Relaxed surfaces of TiVO3 (R3c)

Miller indices refer to the conventional cell with roughly a = 5.0 Å, c = 14.1 Å. A slab's termination, or an adsorbate's site, needn't be the most stable one. Unless it was free, the lattice is the bulk crystal's, which may come from another functional.

A (11-20) slab (18 O, 6 Ti and 6 V atoms), relaxed in r2SCAN:
30
Lattice="5.4995 0 0 0.9075 7.3942 0 0 0 21.6154" pbc="T T F"
O 1.24 0.69 7.432
O 5.029 3.324 7.529
O 3.701 5.605 7.637
V 5.176 1.535 8.235
Ti 3.512 7.364 8.254
V 5.543 5.109 8.362
Ti 3.391 3.768 8.47
O 3.228 1.906 8.92
O 5.593 7.027 9.05
O 1.696 4.381 9.276
O 4.431 4.413 9.941
O 2.81 7.003 9.991
O 0.396 1.905 10.068
V 2.308 1.469 10.738
Ti 0.939 7.37 10.702
Ti 0.486 3.673 10.915
V 2.762 5.166 10.878
O 0.85 5.602 11.548
O 2.356 3.306 11.625
O 3.977 0.716 11.675
O 1.242 0.684 12.34
O 5.139 3.33 12.567
O 3.682 5.603 12.696
Ti 2.937 0.071 13.146
V 5.089 1.412 13.254
Ti 3.058 3.667 13.362
V 5.629 5.232 13.382
O 3.247 1.908 13.979
O 5.482 7.022 14.087
O 1.693 4.387 14.184

A (11-20) slab with OH added as an adsorbate (1 H, 19 O, 6 Ti and 6 V atoms, net moment 1 μB), relaxed in r2SCAN with the first 17 atoms held:
32
Lattice="5.4995 0 0 0.9075 7.3942 0 0 0 21.6154" pbc="T T F"
O 1.24 0.69 6.182
O 5.029 3.324 6.279
O 3.701 5.605 6.387
V 5.176 1.535 6.985
Ti 3.512 7.364 7.004
V 5.543 5.109 7.112
Ti 3.391 3.768 7.22
O 3.228 1.906 7.67
O 5.593 7.027 7.8
O 1.696 4.381 8.026
O 4.431 4.413 8.691
O 2.81 7.003 8.741
O 0.396 1.905 8.818
V 2.308 1.469 9.488
Ti 0.939 7.37 9.452
V 2.762 5.166 9.628
Ti 0.486 3.673 9.665
O 0.862 5.601 10.3
O 3.977 0.674 10.401
O 2.379 3.307 10.352
O 1.211 0.689 11.108
O 5.215 3.298 11.33
O 3.715 5.597 11.423
Ti 2.981 0.079 11.877
Ti 3.125 3.686 12.059
V 5.67 5.207 12.14
V 5.234 1.433 12.276
O 3.363 1.912 12.642
O 5.444 6.996 12.85
O 1.764 4.359 12.928
O 0.632 1.754 13.785
H 1.153 2.575 13.788

A (11-20) slab with OH added as an adsorbate (1 H, 19 O, 6 Ti and 6 V atoms, net moment 1 μB), relaxed in r2SCAN with the first 17 atoms held:
32
Lattice="5.4995 0 0 0.9075 7.3942 0 0 0 21.6154" pbc="T T F"
O 1.24 0.69 6.182
O 5.029 3.324 6.279
O 3.701 5.605 6.387
V 5.176 1.535 6.985
Ti 3.512 7.364 7.004
V 5.543 5.109 7.112
Ti 3.391 3.768 7.22
O 3.228 1.906 7.67
O 5.593 7.027 7.8
O 1.696 4.381 8.026
O 4.431 4.413 8.691
O 2.81 7.003 8.741
O 0.396 1.905 8.818
V 2.308 1.469 9.488
Ti 0.939 7.37 9.452
V 2.762 5.166 9.628
Ti 0.486 3.673 9.665
O 3.948 0.724 10.345
O 0.859 5.597 10.308
O 2.375 3.31 10.444
O 1.24 0.572 10.972
O 5.236 3.165 11.399
O 3.689 5.682 11.465
Ti 3.075 0.124 11.848
V 5.537 5.117 12.171
V 0.386 1.582 12.317
Ti 2.95 3.601 12.334
O 4.682 0.122 12.795
O 2.282 1.794 12.802
O 1.691 4.502 13.014
O 4.406 4.006 13.615
H 4.118 4.372 14.455

A (11-20) slab (18 O, 6 Ti and 6 V atoms), relaxed in r2SCAN with the first 17 atoms held:
30
Lattice="5.4995 0 0 0.9075 7.3942 0 0 0 21.6154" pbc="T T F"
O 1.24 0.69 6.182
O 5.029 3.324 6.279
O 3.701 5.605 6.387
V 5.176 1.535 6.985
Ti 3.512 7.364 7.004
V 5.543 5.109 7.112
Ti 3.391 3.768 7.22
O 3.228 1.906 7.67
O 5.593 7.027 7.8
O 1.696 4.381 8.026
O 4.431 4.413 8.691
O 2.81 7.003 8.741
O 0.396 1.905 8.818
V 2.308 1.469 9.488
Ti 0.939 7.37 9.452
V 2.762 5.166 9.628
Ti 0.486 3.673 9.665
O 3.966 0.726 10.306
O 0.855 5.584 10.27
O 2.373 3.315 10.375
O 1.291 0.531 10.981
O 5.219 3.278 11.529
O 3.792 5.634 11.466
Ti 3.15 0.132 11.839
Ti 3.074 3.622 12.099
V 5.734 5.283 12.134
V 0.449 1.528 12.39
O 2.645 1.858 12.692
O 5.667 7.288 12.759
O 1.84 4.495 12.973

A (11-20) slab (18 O, 6 Ti and 6 V atoms), relaxed in HSE06+D4 with the first 17 atoms held:
30
Lattice="5.4995 0 0 0.9075 7.3942 0 0 0 21.6154" pbc="T T F"
O 1.24 0.69 6.182
O 5.029 3.324 6.279
O 3.701 5.605 6.387
V 5.176 1.535 6.985
Ti 3.512 7.364 7.004
V 5.543 5.109 7.112
Ti 3.391 3.768 7.22
O 3.228 1.906 7.67
O 5.593 7.027 7.8
O 1.696 4.381 8.026
O 4.431 4.413 8.691
O 2.81 7.003 8.741
O 0.396 1.905 8.818
V 2.308 1.469 9.488
Ti 0.939 7.37 9.452
V 2.762 5.166 9.628
Ti 0.486 3.673 9.665
O 0.826 5.605 10.258
O 3.995 0.678 10.421
O 2.318 3.32 10.383
O 1.244 0.635 11.089
O 5.153 3.32 11.259
O 3.66 5.601 11.479
Ti 2.956 0.068 11.877
V 5.096 1.409 12.02
Ti 3.027 3.676 12.091
V 5.615 5.21 12.135
O 3.225 1.922 12.671
O 5.4 7.032 12.859
O 1.707 4.336 12.953

A (11-20) slab with OH added as an adsorbate (1 H, 19 O, 6 Ti and 6 V atoms, net moment 1 μB), relaxed in HSE06+D4 with the first 17 atoms held:
32
Lattice="5.4995 0 0 0.9075 7.3942 0 0 0 21.6154" pbc="T T F"
O 1.24 0.69 6.182
O 5.029 3.324 6.279
O 3.701 5.605 6.387
V 5.176 1.535 6.985
Ti 3.512 7.364 7.004
V 5.543 5.109 7.112
Ti 3.391 3.768 7.22
O 3.228 1.906 7.67
O 5.593 7.027 7.8
O 1.696 4.381 8.026
O 4.431 4.413 8.691
O 2.81 7.003 8.741
O 0.396 1.905 8.818
V 2.308 1.469 9.488
Ti 0.939 7.37 9.452
V 2.762 5.166 9.628
Ti 0.486 3.673 9.665
O 0.832 5.604 10.269
O 3.965 0.706 10.367
O 2.339 3.328 10.463
O 1.22 0.542 10.967
O 5.235 3.153 11.319
O 3.67 5.727 11.5
Ti 3.052 0.123 11.835
V 5.514 5.082 12.167
V 0.325 1.563 12.265
Ti 2.873 3.554 12.348
O 4.603 0.175 12.824
O 2.216 1.784 12.778
O 1.685 4.471 13.062
O 4.384 3.857 13.555
H 4.153 4.142 14.441
